Relaxed crystal structures

Co3Pt (Pmm2), relaxed in r2SCAN:
{"group": "Pmm2", "cell": {"a": 2.637, "b": 4.12, "c": 4.448}, "sites": [["Pt", "1a", 0, 0, 0], ["Co", "1c", 0.5, 0, 0.5007], ["Co", "1b", 0, 0.5, 0.3512], ["Co", "1d", 0.5, 0.5, 0.8208]]}

Co5Pt (R32), relaxed in r2SCAN:
{"group": "R32", "cell": {"a": 4.422, "c": 12.334}, "sites": [["Pt", "3a", 0, 0, 0], ["Co", "6c", 0, 0, 0.337], ["Co", "9e", 0.3291, 0, 0.5]]}

Co5Ge (R32), relaxed in r2SCAN:
{"group": "R32", "cell": {"a": 4.326, "c": 12.301}, "sites": [["Ge", "3a", 0, 0, 0], ["Co", "6c", 0, 0, 0.3341], ["Co", "9e", 0.3316, 0, 0.5]]}

Co4RhPt (C2), relaxed in r2SCAN:
{"group": "C2", "cell": {"a": 7.757, "b": 4.509, "c": 4.977, "beta": 122.46}, "sites": [["Pt", "2a", 0, 0.005, 0], ["Co", "4c", 0.3382, -0.0016, 0.0082], ["Rh", "2b", 0, 0.8277, 0.5], ["Co", "4c", 0.6644, 0.8313, 0.5016]]}

Co7Pt (Fmm2), relaxed in r2SCAN:
{"group": "Fmm2", "cell": {"a": 5.074, "b": 8.162, "c": 8.787}, "sites": [["Pt", "4a", 0, 0, 0], ["Co", "4a", 0, 0, 0.4985], ["Co", "8d", 0.2476, 0, 0.2495], ["Co", "8c", 0, 0.2553, 0.1676], ["Co", "8b", 0.25, 0.25, 0.4117]]}

Co3RhPt2 (R32), relaxed in r2SCAN:
{"group": "R32", "cell": {"a": 4.647, "c": 12.607}, "sites": [["Rh", "3a", 0, 0, 0], ["Pt", "6c", 0, 0, 0.333], ["Co", "9e", 0.3343, 0, 0.5]]}

Co3Rh2Pd (R32), relaxed in r2SCAN:
{"group": "R32", "cell": {"a": 4.593, "c": 12.575}, "sites": [["Pd", "3a", 0, 0, 0], ["Rh", "6c", 0, 0, 0.3338], ["Co", "9e", 0.3318, 0, 0.5]]}

Co3RuRh2 (R32), relaxed in r2SCAN:
{"group": "R32", "cell": {"a": 4.565, "c": 12.587}, "sites": [["Ru", "3a", 0, 0, 0], ["Rh", "6c", 0, 0, 0.3291], ["Co", "9e", 0.3284, 0, 0.5]]}

Co4Rh3Pt (Fmm2), relaxed in r2SCAN:
{"group": "Fmm2", "cell": {"a": 5.318, "b": 8.35, "c": 9.202}, "sites": [["Pt", "4a", 0, 0, 0], ["Rh", "4a", 0, 0, 0.4999], ["Rh", "8d", 0.2499, 0, 0.2501], ["Co", "8c", 0, 0.2509, 0.168], ["Co", "8b", 0.25, 0.25, 0.4157]]}

Co13Pt3 (Imm2), relaxed in r2SCAN:
{"group": "Imm2", "cell": {"a": 5.166, "b": 8.21, "c": 8.828}, "sites": [["Co", "2a", 0, 0, -0.0016], ["Pt", "2b", 0, 0.5, 0.0022], ["Pt", "4d", 0, 0.2494, 0.6742], ["Co", "2a", 0, 0, 0.4926], ["Co", "2b", 0, 0.5, 0.5], ["Co", "4c", 0.2321, 0, 0.2515], ["Co", "4c", 0.2604, 0, 0.7627], ["Co", "4d", 0, 0.2493, 0.1787], ["Co", "8e", 0.242, 0.2551, 0.4221]]}

Co3Rh2Pt (P6322), relaxed in r2SCAN:
{"group": "P6_322", "cell": {"a": 4.596, "c": 8.448}, "sites": [["Co", "6g", 0.3303, 0, 0], ["Pt", "2c", "1/3", "2/3", 0.25], ["Rh", "2b", 0, 0, 0.25], ["Rh", "2d", "1/3", "2/3", 0.75]]}

Co3Rh2Pt (Cmcm), relaxed in r2SCAN:
{"group": "Cmcm", "cell": {"a": 8.044, "b": 4.595, "c": 8.378}, "sites": [["Co", "4a", 0, 0, 0], ["Co", "8e", 0.3318, 0, 0], ["Pt", "4c", 0, 0.3425, 0.25], ["Rh", "8g", 0.3331, 0.3412, 0.25]]}

CoRhPt (I4mm), relaxed in r2SCAN:
{"group": "I4mm", "cell": {"a": 2.705, "c": 11.132}, "sites": [["Co", "2a", 0, 0, 0], ["Rh", "2a", 0, 0, 0.3479], ["Pt", "2a", 0, 0, 0.6635]]}

Co3RhIrPt (R3), relaxed in r2SCAN:
{"group": "R3", "cell": {"a": 4.621, "c": 12.588}, "sites": [["Pt", "3a", 0, 0, 0], ["Rh", "3a", 0, 0, 0.3333], ["Ir", "3a", 0, 0, 0.6659], ["Co", "9b", 0.3311, -0.0015, 0.4997]]}

Co12Rh3Pt (Imm2), relaxed in r2SCAN:
{"group": "Imm2", "cell": {"a": 5.151, "b": 8.175, "c": 8.913}, "sites": [["Rh", "2a", 0, 0, 0], ["Pt", "2b", 0, 0.5, 0.0002], ["Rh", "4d", 0, 0.2504, 0.6671], ["Co", "2a", 0, 0, 0.4936], ["Co", "2b", 0, 0.5, 0.494], ["Co", "4c", 0.2389, 0, 0.2525], ["Co", "4c", 0.2587, 0, 0.7543], ["Co", "4d", 0, 0.2489, 0.1739], ["Co", "8e", 0.2393, 0.2511, 0.4135]]}

Co12Rh3Pt (Imm2), relaxed in revTPSS:
{"group": "Imm2", "cell": {"a": 5.107, "b": 8.131, "c": 8.842}, "sites": [["Rh", "2a", 0, 0, 0], ["Pt", "2b", 0, 0.5, 0.0001], ["Rh", "4d", 0, 0.2503, 0.667], ["Co", "2a", 0, 0, 0.494], ["Co", "2b", 0, 0.5, 0.4939], ["Co", "4c", 0.2397, 0, 0.2524], ["Co", "4c", 0.2586, 0, 0.7541], ["Co", "4d", 0, 0.2489, 0.1737], ["Co", "8e", 0.2396, 0.2511, 0.4136]]}

Co12Rh3Pt (Im-3m), relaxed in r2SCAN:
{"group": "Im-3m", "cell": {"a": 7.263}, "sites": [["Pt", "2a", 0, 0, 0], ["Rh", "6b", 0, 0.5, 0.5], ["Co", "24h", 0, 0.2513, 0.2513]]}

Co12Rh3Pt (R3m), relaxed in r2SCAN:
{"group": "R3m", "cell": {"a": 5.144, "c": 24.809}, "sites": [["Pt", "3a", 0, 0, 0.125], ["Rh", "3a", 0, 0, 0.8744], ["Rh", "3a", 0, 0, 0.2898], ["Rh", "3a", 0, 0, 0.7089], ["Co", "9b", 0.4915, 0.5085, 0.1252], ["Co", "9b", 0.5089, 0.4911, 0.8742], ["Co", "9b", 0.499, 0.501, 0.2912], ["Co", "9b", 0.5019, 0.4981, 0.7072]]}

Co13Pt3 (Pmm2), relaxed in r2SCAN:
{"group": "Pmm2", "cell": {"a": 5.15, "b": 4.091, "c": 8.87}, "sites": [["Co", "1a", 0, 0, 0], ["Pt", "1c", 0.5, 0, 0.502], ["Co", "1a", 0, 0, 0.491], ["Co", "1c", 0.5, 0, 0.9949], ["Co", "2e", 0.2333, 0, 0.2493], ["Co", "2e", 0.2575, 0, 0.7612], ["Pt", "1b", 0, 0.5, 0.6695], ["Pt", "1d", 0.5, 0.5, 0.1676], ["Co", "1b", 0, 0.5, 0.1673], ["Co", "1d", 0.5, 0.5, 0.6832], ["Co", "2f", 0.2346, 0.5, 0.4121], ["Co", "2f", 0.2492, 0.5, 0.9202]]}

Co13Pt3 (R3m), relaxed in r2SCAN:
{"group": "R3m", "cell": {"a": 5.132, "c": 24.747}, "sites": [["Pt", "3a", 0, 0, 0.125], ["Pt", "3a", 0, 0, 0.8753], ["Pt", "3a", 0, 0, 0.2903], ["Co", "3a", 0, 0, 0.7083], ["Co", "9b", 0.4955, 0.5045, 0.1234], ["Co", "9b", 0.5102, 0.4898, 0.874], ["Co", "9b", 0.4936, 0.5064, 0.2931], ["Co", "9b", 0.5014, 0.4986, 0.7082]]}
